Relaxed structures: Cu3AsS4

In Cu3AsS4, one As atom in 4 was replaced by Na or Rh. All runs used one cell of 32 atoms, in which the atoms and the lattice relaxed.

Na substituting for As in Cu3AsS4 (I-42m), 1 in 4, relaxed in r2SCAN (VASP):
{"group": "I-4m2", "cell": {"a": 7.435, "c": 21.375}, "sites": [["As", "2b", 0, 0, 0.5], ["As", "2c", 0, 0.5, 0.25], ["As", "2d", 0, 0.5, 0.75], ["Cu", "4e", 0, 0, 0.2422], ["Cu", "4f", 0, 0.5, 0.0039], ["Cu", "16j", 0.2418, 0.2503, 0.3732], ["Na", "2a", 0, 0, 0], ["S", "8i", 0, 0.24, 0.3071], ["S", "8i", 0, 0.2474, 0.5627], ["S", "8i", 0, 0.2575, 0.8172], ["S", "8i", 0, 0.2766, 0.0722]]}

Na substituting for As in Cu3AsS4 (I-42m), 1 in 4, relaxed in PBEsol (Quantum ESPRESSO):
{"group": "I-4m2", "cell": {"a": 7.39, "c": 21.198}, "sites": [["As", "2b", 0, 0, 0.5], ["As", "2c", 0, 0.5, 0.25], ["As", "2d", 0, 0.5, 0.75], ["Cu", "4e", 0, 0, 0.2422], ["Cu", "4f", 0, 0.5, 0.0016], ["Cu", "16j", 0.2417, 0.2486, 0.3733], ["Na", "2a", 0, 0, 0], ["S", "8i", 0, 0.2339, 0.3086], ["S", "8i", 0, 0.2516, 0.8183], ["S", "8i", 0, 0.2534, 0.5641], ["S", "8i", 0, 0.281, 0.0724]]}

Rh substituting for As in Cu3AsS4 (I-42m), 1 in 4, relaxed in r2SCAN (VASP):
{"group": "I-4m2", "cell": {"a": 7.423, "c": 20.871}, "sites": [["As", "2b", 0, 0, 0.5], ["As", "2c", 0, 0.5, 0.25], ["As", "2d", 0, 0.5, 0.75], ["Cu", "4e", 0, 0, 0.2475], ["Cu", "4f", 0, 0.5, 0.0044], ["Cu", "16j", 0.2458, 0.2532, 0.3756], ["Rh", "2a", 0, 0, 0], ["S", "8i", 0, 0.2452, 0.0629], ["S", "8i", 0, 0.2482, 0.5622], ["S", "8i", 0, 0.2504, 0.3121], ["S", "8i", 0, 0.2545, 0.8143]]}

Rh substituting for As in Cu3AsS4 (I-42m), 1 in 4, relaxed in PBEsol (Quantum ESPRESSO):
{"group": "I-4m2", "cell": {"a": 7.369, "c": 20.756}, "sites": [["As", "2b", 0, 0, 0.5], ["As", "2c", 0, 0.5, 0.25], ["As", "2d", 0, 0.5, 0.75], ["Cu", "4e", 0, 0, 0.2484], ["Cu", "4f", 0, 0.5, 0.004], ["Cu", "16j", 0.2471, 0.252, 0.3759], ["Rh", "2a", 0, 0, 0], ["S", "8i", 0, 0.2457, 0.3139], ["S", "8i", 0, 0.2461, 0.0628], ["S", "8i", 0, 0.2482, 0.815], ["S", "8i", 0, 0.255, 0.5629]]}
